Relaxed structures: Pm-3m ScAl3(100) on P21/m MoTe2(001)

9 cells of ScAl3(100) on 7 of MoTe2(001), with [010] along [130]; the film is strained by +4.5% and −1.0% in the plane and −1.0% along its normal. The learned potential PET-MAD placed the film on the substrate, for up to three pairs of terminations. DFT then relaxed up to 6 Å on each side of the interface, with the rest of the substrate held and the rest of the film rigid, and the same atoms of each slab alone.

The interface (81 Al, 28 Mo, 27 Sc and 56 Te atoms), relaxed in r2SCAN+rVV10:
192
Lattice="-10.4918 6.3308 0 -3.4973 -12.6615 0 0 0 38.4" pbc="T T F"
Te -9.613 -7.62 7.434
Te -6.115 -7.62 7.434
Te -2.618 -7.62 7.434
Te -9.613 -1.29 7.434
Te -6.115 -1.289 7.434
Te -2.618 -1.289 7.434
Te -9.613 5.041 7.434
Te -4.369 -10.764 8.004
Te -11.364 -4.433 8.004
Te -7.867 -4.433 8.004
Te -4.369 -4.433 8.004
Te -11.364 1.897 8.004
Te -7.867 1.897 8.004
Te -4.369 1.897 8.004
Mo -7.865 -8.285 9.384
Mo -4.368 -8.285 9.384
Mo -11.363 -1.955 9.384
Mo -7.865 -1.955 9.384
Mo -4.368 -1.955 9.384
Mo -0.871 -1.955 9.384
Mo -7.865 4.376 9.384
Mo -13.115 -5.998 9.584
Mo -9.618 -5.998 9.584
Mo -6.121 -5.998 9.584
Mo -2.623 -5.998 9.584
Mo -9.618 0.332 9.584
Mo -6.121 0.332 9.584
Mo -2.623 0.332 9.584
Te -6.119 -9.858 10.933
Te -13.114 -3.527 10.933
Te -9.616 -3.527 10.933
Te -6.119 -3.527 10.933
Te -2.622 -3.527 10.933
Te -9.616 2.803 10.933
Te -6.119 2.803 10.933
Te -11.366 -6.663 11.533
Te -7.869 -6.663 11.533
Te -4.372 -6.663 11.533
Te -11.366 -0.332 11.533
Te -7.869 -0.332 11.533
Te -4.372 -0.332 11.533
Te -0.874 -0.332 11.533
Te -11.378 -3.008 14.537
Te -7.898 -9.329 14.593
Te -4.347 -9.336 14.552
Te -7.839 -3.022 14.6
Te -4.354 -2.97 14.626
Te -0.886 -2.994 14.578
Te -7.866 3.356 14.652
Te -13.12 -6.214 15.081
Te -6.078 -6.212 15.113
Te -2.616 -6.138 15.144
Te -6.169 0.105 15.133
Te -9.609 0.183 15.145
Te -9.597 -6.106 15.235
Te -2.615 0.193 15.211
Mo -6.093 -8.706 16.502
Mo -2.603 -8.642 16.501
Mo -9.646 -2.317 16.477
Mo -9.585 -8.616 16.578
Mo -6.114 -2.367 16.59
Mo -2.578 -2.315 16.557
Mo -9.688 3.996 16.554
Mo -4.206 -10.971 16.685
Mo -4.412 -4.673 16.708
Mo -11.551 -4.63 16.686
Mo -7.666 -4.648 16.72
Mo -4.55 1.644 16.677
Mo -11.344 1.709 16.699
Mo -7.848 1.69 16.761
Te -11.354 -0.757 18.007
Te -11.408 -7.073 18.092
Te -7.789 -7.101 18.104
Te -4.374 -7.134 18.097
Te -7.887 -0.78 18.094
Te -4.389 -0.824 18.135
Te -0.87 -0.744 18.108
Te -6.152 -10.436 18.509
Te -9.609 -4.018 18.477
Te -2.659 -3.974 18.669
Te -13.125 -3.904 18.73
Te -9.584 2.379 18.734
Te -6.131 2.396 18.655
Te -6.062 -4.044 18.805
Sc -3.329 -8.21 20.917
Sc -6.829 -6.164 20.937
Sc -4.444 -2.56 20.931
Sc -11.453 1.585 20.932
Sc -9.064 5.062 20.854
Sc -2.086 0.871 21.043
Al -10.849 -1.253 21.145
Sc -7.929 -0.526 21.059
Al -9.691 -6.851 21.216
Al -3.903 -5.429 21.249
Sc -10.264 -4.047 21.21
Al -1.521 -1.956 21.202
Al -5.024 0.229 21.241
Al -6.221 -8.945 21.251
Al -7.42 -3.308 21.324
Sc -5.616 3.011 21.311
Al -13.178 -4.799 21.389
Al -8.437 2.307 21.378
Al -4.459 -9.977 23.093
Al -5.028 -7.177 23.079
Al -2.117 -6.487 23.056
Al -11.407 -5.842 23.146
Al -8.502 -5.111 23.136
Al -5.609 -4.364 23.088
Al -2.702 -3.684 23.057
Al -12.058 -2.932 23.096
Al -9.141 -2.246 23.149
Al -6.163 -1.566 23.097
Al -3.274 -0.872 23.087
Al -0.378 -0.243 23.09
Al -9.734 0.529 23.08
Al -3.802 1.944 23.143
Al -10.284 3.342 23.084
Al -7.923 -7.854 23.158
Al -6.74 1.208 23.188
Al -7.387 4.107 23.161
Al -3.857 -5.43 25.124
Al -13.187 -4.722 25.129
Sc -10.281 -4.014 25.15
Al -1.529 -1.924 25.149
Al -8.541 2.309 25.146
Al -6.183 -8.945 25.169
Sc -3.279 -8.236 25.152
Al -9.683 -6.834 25.2
Sc -6.752 -6.125 25.169
Al -7.348 -3.32 25.15
Sc -4.425 -2.623 25.151
Al -10.869 -1.2 25.173
Sc -7.948 -0.511 25.15
Al -5.008 0.184 25.186
Sc -2.093 0.89 25.152
Sc -11.454 1.597 25.153
Sc -5.597 3.009 25.159
Sc -9.125 5.112 25.175
Al -4.442 -10.001 27.204
Al -7.94 -7.89 27.204
Al -5.022 -7.188 27.202
Al -2.111 -6.484 27.204
Al -11.437 -5.78 27.204
Al -8.519 -5.078 27.202
Al -5.608 -4.373 27.204
Al -2.691 -3.671 27.202
Al -12.017 -2.968 27.202
Al -9.105 -2.263 27.204
Al -6.188 -1.561 27.202
Al -3.277 -0.856 27.204
Al -0.359 -0.154 27.202
Al -9.685 0.549 27.202
Al -6.774 1.254 27.204
Al -3.856 1.956 27.202
Al -10.271 3.364 27.204
Al -7.354 4.066 27.202
Sc -3.277 -8.243 29.208
Sc -6.774 -6.133 29.208
Sc -10.272 -4.023 29.208
Sc -4.443 -2.616 29.208
Sc -7.94 -0.506 29.208
Sc -2.111 0.901 29.208
Sc -11.437 1.604 29.208
Sc -5.609 3.011 29.208
Sc -9.106 5.122 29.208
Al -6.19 -8.945 29.273
Al -9.687 -6.835 29.273
Al -3.858 -5.428 29.273
Al -13.184 -4.725 29.273
Al -7.355 -3.318 29.273
Al -1.527 -1.911 29.273
Al -10.853 -1.208 29.273
Al -5.024 0.199 29.273
Al -8.521 2.309 29.273
Al -4.444 -10.001 31.272
Al -7.941 -7.891 31.272
Al -5.023 -7.183 31.286
Al -2.112 -6.484 31.272
Al -11.438 -5.781 31.272
Al -8.52 -5.072 31.286
Al -5.609 -4.374 31.272
Al -2.691 -3.666 31.286
Al -12.017 -2.962 31.286
Al -9.107 -2.263 31.272
Al -6.188 -1.555 31.286
Al -3.278 -0.857 31.272
Al -0.36 -0.148 31.286
Al -9.686 0.555 31.286
Al -6.775 1.253 31.272
Al -3.857 1.962 31.286
Al -10.272 3.364 31.272
Al -7.354 4.072 31.286

The strained slab of Pm-3m ScAl3(100) alone (81 Al and 27 Sc atoms), relaxed in r2SCAN+rVV10:
108
Lattice="-10.4918 6.3308 0 -3.4973 -12.6615 0 0 0 24" pbc="T T F"
Sc -3.269 -8.226 6.88
Sc -6.766 -6.116 6.88
Sc -10.263 -4.006 6.88
Sc -4.435 -2.599 6.88
Sc -7.932 -0.489 6.88
Sc -2.103 0.918 6.88
Sc -11.429 1.621 6.88
Sc -5.601 3.028 6.88
Sc -9.098 5.138 6.88
Al -6.184 -8.93 6.951
Al -9.681 -6.819 6.951
Al -3.852 -5.413 6.951
Al -13.178 -4.709 6.951
Al -7.35 -3.303 6.951
Al -1.521 -1.896 6.951
Al -10.847 -1.192 6.951
Al -5.018 0.215 6.951
Al -8.515 2.325 6.951
Al -4.435 -9.985 8.893
Al -7.932 -7.875 8.893
Al -5.017 -7.171 8.891
Al -2.103 -6.468 8.893
Al -11.429 -5.764 8.893
Al -8.514 -5.061 8.891
Al -5.601 -4.357 8.893
Al -2.686 -3.654 8.891
Al -12.012 -2.951 8.891
Al -9.098 -2.247 8.893
Al -6.183 -1.544 8.891
Al -3.269 -0.84 8.893
Al -0.354 -0.137 8.891
Al -9.68 0.566 8.891
Al -6.766 1.27 8.893
Al -3.851 1.973 8.891
Al -10.264 3.38 8.893
Al -7.349 4.083 8.891
Sc -3.269 -8.227 10.949
Sc -6.766 -6.117 10.949
Sc -10.263 -4.006 10.949
Sc -4.434 -2.599 10.949
Sc -7.932 -0.489 10.949
Sc -2.103 0.918 10.949
Sc -11.429 1.621 10.949
Sc -5.6 3.028 10.949
Sc -9.098 5.138 10.949
Al -6.183 -8.93 10.961
Al -9.681 -6.82 10.961
Al -3.852 -5.413 10.961
Al -13.178 -4.709 10.961
Al -7.349 -3.303 10.961
Al -1.52 -1.896 10.961
Al -10.846 -1.192 10.961
Al -5.018 0.215 10.961
Al -8.515 2.325 10.961
Al -4.436 -9.985 12.995
Al -7.933 -7.874 12.995
Al -5.016 -7.172 12.993
Al -2.105 -6.468 12.995
Al -11.431 -5.764 12.995
Al -8.513 -5.062 12.993
Al -5.602 -4.357 12.995
Al -2.684 -3.655 12.993
Al -12.01 -2.952 12.993
Al -9.099 -2.247 12.995
Al -6.182 -1.545 12.993
Al -3.27 -0.84 12.995
Al -0.353 -0.138 12.993
Al -9.679 0.565 12.993
Al -6.768 1.27 12.995
Al -3.85 1.972 12.993
Al -10.265 3.38 12.995
Al -7.347 4.082 12.993
Sc -3.271 -8.227 14.999
Sc -6.768 -6.117 14.999
Sc -10.265 -4.007 14.999
Sc -4.437 -2.6 14.999
Sc -7.934 -0.49 14.999
Sc -2.105 0.917 14.999
Sc -11.431 1.62 14.999
Sc -5.602 3.027 14.999
Sc -9.1 5.138 14.999
Al -6.184 -8.929 15.064
Al -9.681 -6.819 15.064
Al -3.852 -5.412 15.064
Al -13.178 -4.709 15.064
Al -7.349 -3.302 15.064
Al -1.52 -1.895 15.064
Al -10.847 -1.192 15.064
Al -5.018 0.215 15.064
Al -8.515 2.325 15.064
Al -4.438 -9.985 17.063
Al -7.935 -7.875 17.063
Al -5.017 -7.167 17.077
Al -2.106 -6.468 17.063
Al -11.432 -5.765 17.063
Al -8.514 -5.056 17.077
Al -5.603 -4.358 17.063
Al -2.685 -3.649 17.077
Al -12.011 -2.946 17.077
Al -9.101 -2.247 17.063
Al -6.182 -1.539 17.077
Al -3.272 -0.841 17.063
Al -0.354 -0.132 17.077
Al -9.68 0.571 17.077
Al -6.769 1.269 17.063
Al -3.851 1.978 17.077
Al -10.266 3.38 17.063
Al -7.348 4.088 17.077

The interface (81 Al, 28 Mo, 27 Sc and 56 Te atoms), relaxed in r2SCAN+rVV10:
192
Lattice="-10.4918 6.3308 0 -3.4973 -12.6615 0 0 0 38.4" pbc="T T F"
Te -7.869 -9.033 7.431
Te -4.371 -9.033 7.431
Te -11.366 -2.703 7.431
Te -7.869 -2.703 7.431
Te -4.371 -2.703 7.431
Te -0.874 -2.703 7.431
Te -7.869 3.628 7.431
Te -13.115 -5.89 8.003
Te -9.618 -5.89 8.003
Te -6.12 -5.89 8.003
Te -2.623 -5.89 8.003
Te -9.618 0.441 8.003
Te -6.12 0.441 8.003
Te -2.623 0.441 8.003
Mo -9.616 -8.364 9.379
Mo -6.119 -8.364 9.379
Mo -2.622 -8.364 9.379
Mo -9.616 -2.034 9.379
Mo -6.119 -2.034 9.379
Mo -2.622 -2.034 9.379
Mo -9.616 4.297 9.379
Mo -4.374 -10.652 9.582
Mo -11.368 -4.321 9.582
Mo -7.871 -4.321 9.582
Mo -4.374 -4.321 9.582
Mo -11.368 2.01 9.582
Mo -7.871 2.01 9.582
Mo -4.374 2.01 9.582
Te -11.373 -6.798 10.93
Te -7.876 -6.798 10.93
Te -4.378 -6.798 10.93
Te -11.373 -0.468 10.93
Te -7.876 -0.468 10.93
Te -4.378 -0.468 10.93
Te -0.881 -0.468 10.93
Te -6.12 -9.989 11.532
Te -13.115 -3.659 11.532
Te -9.617 -3.659 11.532
Te -6.12 -3.659 11.532
Te -2.623 -3.659 11.532
Te -9.617 2.672 11.532
Te -6.12 2.672 11.532
Te -9.634 -6.191 14.423
Te -6.1 -6.198 14.376
Te -2.65 -6.216 14.426
Te -9.59 0.146 14.407
Te -2.617 0.12 14.398
Te -13.138 -6.254 14.498
Te -6.113 0.077 14.506
Te -11.398 -2.969 14.939
Te -4.356 -2.965 14.925
Te -7.865 -9.362 14.974
Te -4.38 -9.374 14.98
Te -7.814 3.375 14.971
Te -7.884 -3.078 15.052
Te -0.905 -3.051 15.067
Mo -7.834 -6.873 16.309
Mo -11.345 -0.489 16.339
Mo -4.424 -6.888 16.361
Mo -11.317 -6.818 16.43
Mo -7.941 -0.575 16.399
Mo -4.262 -0.525 16.398
Mo -0.978 -0.55 16.409
Mo -6.136 -10.906 16.518
Mo -2.811 -4.551 16.531
Mo -13.056 -4.513 16.54
Mo -9.809 -4.542 16.533
Mo -5.937 -4.548 16.512
Mo -9.446 1.835 16.503
Mo -6.127 1.781 16.58
Te -6.141 -8.446 17.849
Te -9.59 -8.41 17.919
Te -2.609 -8.384 17.921
Te -9.686 -2.091 17.932
Te -6.087 -2.1 17.912
Te -2.637 -2.12 17.992
Te -9.597 4.306 17.969
Te -7.884 -5.164 18.3
Te -11.342 1.245 18.333
Te -4.324 -11.537 18.486
Te -7.852 1.078 18.467
Te -4.384 -5.288 18.58
Te -11.401 -5.136 18.63
Te -4.388 1.12 18.557
Sc -4.769 -1.559 20.611
Sc -3.537 -7.287 20.727
Sc -12.927 -6.625 20.744
Sc -10.531 -3.008 20.75
Sc -5.935 -10.754 20.761
Sc -9.435 -8.648 20.874
Al -6.507 -7.91 20.944
Sc -1.258 -3.695 20.864
Al -2.974 -10.074 21.041
Sc -7.067 -5.113 20.977
Al -7.663 -2.311 21.002
Al -1.848 -0.879 21.011
Al -8.828 3.266 21.043
Al -9.943 -5.861 21.111
Al -11.127 -0.218 21.052
Sc -8.252 0.488 21.13
Al -4.15 -4.359 21.189
Al -5.433 1.189 21.196
Al -4.165 -11.81 22.859
Al -7.626 -9.685 22.886
Al -4.748 -9.003 22.855
Al -11.192 -7.596 22.899
Al -8.21 -6.908 22.937
Al -5.292 -6.219 22.89
Al -2.399 -5.516 22.894
Al -11.748 -4.801 22.881
Al -8.841 -4.055 22.92
Al -5.938 -3.32 22.926
Al -2.989 -2.584 22.89
Al -12.33 -1.992 22.875
Al -3.578 0.151 22.884
Al -10.581 4.372 22.898
Al -9.43 -1.313 22.957
Al -6.467 -0.619 22.953
Al -10.052 1.557 22.953
Al -7.121 2.297 22.995
Sc -5.901 -10.754 24.948
Al -3.004 -10.059 24.917
Sc -9.401 -8.645 24.948
Sc -3.583 -7.254 24.946
Al -10.003 -5.838 24.937
Sc -7.071 -5.142 24.944
Al -4.169 -4.436 24.918
Al -1.835 -0.904 24.943
Al -5.314 1.195 24.939
Al -6.484 -7.954 24.963
Sc -12.926 -6.536 24.95
Sc -1.272 -3.719 24.951
Sc -10.596 -3.037 24.961
Al -7.667 -2.327 24.987
Sc -4.732 -1.612 24.972
Al -11.17 -0.216 24.964
Sc -8.256 0.49 24.958
Al -8.847 3.32 24.985
Al -4.166 -11.817 26.996
Al -7.663 -9.707 26.996
Al -4.752 -9.002 26.997
Al -11.161 -7.597 26.996
Al -8.249 -6.892 26.997
Al -5.332 -6.19 26.996
Al -2.421 -5.485 26.997
Al -11.747 -4.782 26.997
Al -8.829 -4.08 26.996
Al -5.918 -3.375 26.997
Al -3 -2.673 26.996
Al -12.326 -1.969 26.996
Al -9.415 -1.265 26.997
Al -6.498 -0.563 26.996
Al -3.586 0.142 26.997
Al -9.995 1.548 26.996
Al -7.084 2.252 26.997
Al -10.581 4.363 26.997
Sc -5.918 -10.762 29.001
Sc -9.416 -8.652 29.001
Sc -3.587 -7.245 29.001
Sc -12.913 -6.542 29.001
Sc -7.084 -5.135 29.001
Sc -1.255 -3.728 29.001
Sc -10.581 -3.025 29.001
Sc -4.753 -1.618 29.001
Sc -8.25 0.493 29.001
Al -3.002 -10.057 29.067
Al -6.499 -7.947 29.067
Al -9.997 -5.837 29.067
Al -4.168 -4.43 29.067
Al -7.665 -2.319 29.067
Al -1.836 -0.913 29.067
Al -11.162 -0.209 29.067
Al -5.334 1.198 29.067
Al -8.831 3.308 29.067
Al -4.167 -11.812 31.079
Al -7.664 -9.701 31.079
Al -4.753 -9.003 31.066
Al -11.161 -7.591 31.079
Al -8.251 -6.892 31.066
Al -5.332 -6.184 31.079
Al -2.422 -5.486 31.066
Al -11.748 -4.782 31.066
Al -8.83 -4.074 31.079
Al -5.919 -3.375 31.066
Al -3.001 -2.667 31.079
Al -12.327 -1.964 31.079
Al -9.416 -1.265 31.066
Al -6.498 -0.557 31.079
Al -3.588 0.142 31.066
Al -9.995 1.553 31.079
Al -7.085 2.252 31.066
Al -10.582 4.362 31.066

The interface (81 Al, 28 Mo, 27 Sc and 56 Te atoms), relaxed in r2SCAN+rVV10:
192
Lattice="-10.4918 6.3308 0 -3.4973 -12.6615 0 0 0 38.4" pbc="T T F"
Te -9.613 -7.62 7.467
Te -6.115 -7.62 7.467
Te -2.618 -7.62 7.467
Te -9.613 -1.29 7.467
Te -6.115 -1.289 7.467
Te -2.618 -1.289 7.467
Te -9.613 5.041 7.467
Te -4.369 -10.764 8.037
Te -11.364 -4.433 8.037
Te -7.867 -4.433 8.037
Te -4.369 -4.433 8.037
Te -11.364 1.897 8.037
Te -7.867 1.897 8.037
Te -4.369 1.897 8.037
Mo -7.865 -8.285 9.418
Mo -4.368 -8.285 9.418
Mo -11.363 -1.955 9.418
Mo -7.865 -1.955 9.418
Mo -4.368 -1.955 9.418
Mo -0.871 -1.955 9.418
Mo -7.865 4.376 9.418
Mo -13.115 -5.998 9.617
Mo -9.618 -5.998 9.617
Mo -6.121 -5.998 9.617
Mo -2.623 -5.998 9.617
Mo -9.618 0.332 9.617
Mo -6.121 0.332 9.617
Mo -2.623 0.332 9.617
Te -6.119 -9.858 10.966
Te -13.114 -3.527 10.966
Te -9.616 -3.527 10.966
Te -6.119 -3.527 10.966
Te -2.622 -3.527 10.966
Te -9.616 2.803 10.966
Te -6.119 2.803 10.966
Te -11.366 -6.663 11.566
Te -7.869 -6.663 11.566
Te -4.372 -6.663 11.566
Te -11.366 -0.332 11.566
Te -7.869 -0.332 11.566
Te -4.372 -0.332 11.566
Te -0.874 -0.332 11.566
Te -7.824 -9.271 14.507
Te -0.85 -3.036 14.549
Te -7.876 -2.928 14.514
Te -7.86 3.369 14.544
Te -4.348 -9.241 14.564
Te -11.433 -2.936 14.582
Te -4.38 -2.872 14.666
Te -6.091 -6.113 15.047
Te -13.144 -6.133 15.068
Te -9.628 -6.049 15.128
Te -2.553 0.149 15.097
Te -9.65 0.178 15.083
Te -6.164 0.263 15.194
Te -2.624 -6.063 15.26
Mo -9.58 -8.569 16.44
Mo -6.1 -8.581 16.479
Mo -9.629 -2.315 16.479
Mo -2.466 -2.307 16.531
Mo -6.264 -2.25 16.545
Mo -9.619 4.072 16.471
Mo -2.657 -8.597 16.572
Mo -7.743 -4.592 16.622
Mo -4.181 1.72 16.6
Mo -4.348 -10.908 16.687
Mo -11.555 -4.608 16.667
Mo -4.542 -4.558 16.719
Mo -8.092 1.739 16.67
Mo -11.217 1.73 16.75
Te -11.329 -7.078 18.006
Te -7.812 -7.017 18
Te -0.85 -0.698 17.988
Te -4.417 -6.978 18.067
Te -11.349 -0.799 18.087
Te -7.974 -0.734 18.068
Te -4.39 -0.703 18.07
Te -6.103 2.337 18.378
Te -9.639 -4.039 18.478
Te -6.122 -10.247 18.584
Te -2.626 -3.952 18.643
Te -6.178 -3.819 18.696
Te -9.589 2.547 18.708
Te -13.158 -3.944 18.759
Al -10.35 -7.398 20.851
Al -7.411 -6.822 20.883
Al -4.505 -6.244 20.934
Al -11.307 -1.777 20.892
Al -8.378 -1.162 20.862
Al -5.385 -0.538 20.864
Al -3.317 -11.852 21.04
Al -10.772 -4.628 21.049
Al -7.889 -4.016 21.027
Al -2.574 0.191 21.04
Al -6.101 2.319 21.037
Al -9.78 4.43 21.037
Al -6.63 -9.541 21.11
Al -3.869 -8.922 21.08
Al -4.903 -3.351 21.101
Al -2.018 -2.544 21.057
Al -11.931 0.913 21.11
Al -9.198 1.462 21.133
Al -9.063 -5.738 22.947
Al -12.561 -3.639 22.938
Al -6.697 -2.263 22.898
Al -4.352 1.266 22.915
Al -7.939 3.376 22.863
Sc -8.514 -8.545 22.966
Al -5.57 -7.879 23.04
Sc -2.648 -7.182 22.994
Sc -11.999 -6.46 23.001
Sc -6.145 -5.097 23.035
Al -3.222 -4.382 22.988
Sc -9.625 -2.902 23.01
Sc -3.781 -1.55 23.046
Sc -7.273 0.551 22.963
Sc -4.957 -10.709 23.069
Al -0.911 -0.852 23.109
Al -10.223 -0.146 23.078
Sc -10.834 2.669 23.09
Al -6.743 -9.633 25.014
Al -3.803 -8.929 25.034
Al -10.238 -7.521 25
Al -7.327 -6.815 25.025
Al -4.39 -6.121 25.028
Al -13.697 -5.402 25.038
Al -10.795 -4.707 25.017
Al -7.891 -4.007 25.011
Al -4.984 -3.306 25.03
Al -11.395 -1.902 25.021
Al -8.45 -1.195 25.017
Al -5.548 -0.487 25.009
Al -11.975 0.902 25.049
Al -9.034 1.621 25.022
Al -6.146 2.331 24.992
Al -9.625 4.429 25.044
Al -2.078 -2.614 25.053
Al -2.651 0.218 25.053
Sc -4.976 -10.69 27.049
Sc -8.473 -8.579 27.049
Sc -2.644 -7.173 27.049
Sc -11.97 -6.469 27.049
Sc -6.142 -5.062 27.049
Sc -9.639 -2.952 27.049
Sc -3.81 -1.545 27.049
Sc -7.307 0.565 27.049
Sc -10.805 2.675 27.049
Al -5.556 -7.875 27.055
Al -9.053 -5.765 27.055
Al -3.225 -4.358 27.055
Al -12.551 -3.654 27.055
Al -6.722 -2.248 27.055
Al -0.893 -0.841 27.055
Al -10.219 -0.137 27.055
Al -4.39 1.27 27.055
Al -7.888 3.38 27.055
Al -6.723 -9.629 29.104
Al -3.811 -8.927 29.102
Al -10.22 -7.518 29.104
Al -7.308 -6.817 29.102
Al -4.391 -6.112 29.104
Al -13.717 -5.408 29.104
Al -10.805 -4.707 29.102
Al -7.888 -4.001 29.104
Al -4.977 -3.3 29.102
Al -2.06 -2.594 29.104
Al -11.386 -1.891 29.104
Al -8.474 -1.19 29.102
Al -5.557 -0.484 29.104
Al -2.645 0.217 29.102
Al -11.971 0.921 29.102
Al -9.054 1.626 29.104
Al -6.142 2.327 29.102
Al -9.64 4.438 29.102
Sc -4.979 -10.687 31.092
Sc -8.476 -8.577 31.092
Al -5.558 -7.872 31.104
Sc -2.648 -7.17 31.092
Sc -11.974 -6.466 31.092
Al -9.056 -5.761 31.104
Sc -6.145 -5.06 31.092
Al -3.227 -4.354 31.104
Al -12.553 -3.651 31.104
Sc -9.642 -2.949 31.092
Al -6.724 -2.244 31.104
Sc -3.813 -1.543 31.092
Al -0.895 -0.837 31.104
Al -10.221 -0.134 31.104
Sc -7.311 0.568 31.092
Al -4.393 1.273 31.104
Sc -10.808 2.678 31.092
Al -7.89 3.383 31.104

The strained slab of Pm-3m ScAl3(100) alone (81 Al and 27 Sc atoms), relaxed in r2SCAN+rVV10:
108
Lattice="-10.4918 6.3308 0 -3.4973 -12.6615 0 0 0 24" pbc="T T F"
Al -6.718 -9.624 6.921
Al -3.805 -8.925 6.938
Al -10.219 -7.517 6.921
Al -7.301 -6.816 6.936
Al -4.386 -6.107 6.923
Al -13.711 -5.401 6.922
Al -10.805 -4.703 6.936
Al -7.881 -3.995 6.921
Al -4.973 -3.298 6.938
Al -2.056 -2.592 6.921
Al -11.384 -1.889 6.921
Al -8.467 -1.188 6.937
Al -5.552 -0.479 6.923
Al -2.642 0.22 6.936
Al -11.969 0.923 6.936
Al -9.048 1.633 6.922
Al -6.14 2.331 6.938
Al -9.633 4.438 6.937
Al -5.553 -7.87 8.936
Al -9.052 -5.76 8.931
Al -3.223 -4.353 8.937
Al -12.549 -3.649 8.937
Al -6.718 -2.242 8.936
Al -0.89 -0.836 8.933
Al -10.217 -0.132 8.933
Al -4.389 1.275 8.935
Al -7.886 3.385 8.938
Sc -4.973 -10.685 9.002
Sc -8.469 -8.573 9.002
Sc -2.639 -7.166 9.004
Sc -11.967 -6.464 9.003
Sc -6.14 -5.058 9.003
Sc -9.635 -2.947 9.002
Sc -3.804 -1.539 9.002
Sc -7.304 0.57 9.003
Sc -10.802 2.68 9.003
Al -6.718 -9.628 11.006
Al -3.807 -8.926 11.005
Al -10.216 -7.519 11.007
Al -7.305 -6.815 11.005
Al -4.387 -6.112 11.007
Al -13.712 -5.409 11.007
Al -10.801 -4.705 11.005
Al -7.885 -4.002 11.007
Al -4.973 -3.298 11.005
Al -2.056 -2.596 11.007
Al -11.381 -1.892 11.007
Al -8.47 -1.188 11.005
Al -5.552 -0.485 11.006
Al -2.641 0.219 11.005
Al -11.967 0.922 11.005
Al -9.049 1.626 11.007
Al -6.138 2.329 11.004
Al -9.637 4.439 11.004
Sc -4.971 -10.685 13.024
Sc -8.469 -8.574 13.024
Al -5.552 -7.87 13.03
Sc -2.64 -7.168 13.024
Sc -11.966 -6.464 13.024
Al -9.049 -5.76 13.03
Sc -6.137 -5.057 13.024
Al -3.22 -4.353 13.03
Al -12.546 -3.649 13.03
Sc -9.634 -2.947 13.024
Al -6.717 -2.243 13.03
Sc -3.806 -1.54 13.024
Al -0.889 -0.836 13.03
Al -10.215 -0.132 13.03
Sc -7.303 0.57 13.024
Al -4.386 1.275 13.03
Sc -10.8 2.68 13.024
Al -7.883 3.385 13.03
Al -6.718 -9.624 15.079
Al -3.806 -8.922 15.078
Al -10.215 -7.513 15.079
Al -7.304 -6.812 15.078
Al -4.387 -6.107 15.079
Al -13.713 -5.403 15.079
Al -10.801 -4.702 15.078
Al -7.884 -3.996 15.079
Al -4.972 -3.295 15.078
Al -2.055 -2.59 15.079
Al -11.381 -1.886 15.079
Al -8.469 -1.185 15.078
Al -5.552 -0.479 15.079
Al -2.641 0.222 15.078
Al -11.967 0.926 15.078
Al -9.05 1.631 15.079
Al -6.138 2.332 15.078
Al -9.635 4.443 15.078
Sc -4.975 -10.682 17.067
Sc -8.472 -8.572 17.067
Al -5.554 -7.867 17.079
Sc -2.643 -7.165 17.067
Sc -11.969 -6.461 17.067
Al -9.051 -5.756 17.079
Sc -6.14 -5.055 17.067
Al -3.222 -4.349 17.079
Al -12.548 -3.646 17.079
Sc -9.638 -2.944 17.067
Al -6.72 -2.239 17.079
Sc -3.809 -1.538 17.067
Al -0.891 -0.832 17.079
Al -10.217 -0.129 17.079
Sc -7.306 0.573 17.067
Al -4.388 1.278 17.079
Sc -10.803 2.683 17.067
Al -7.885 3.388 17.079
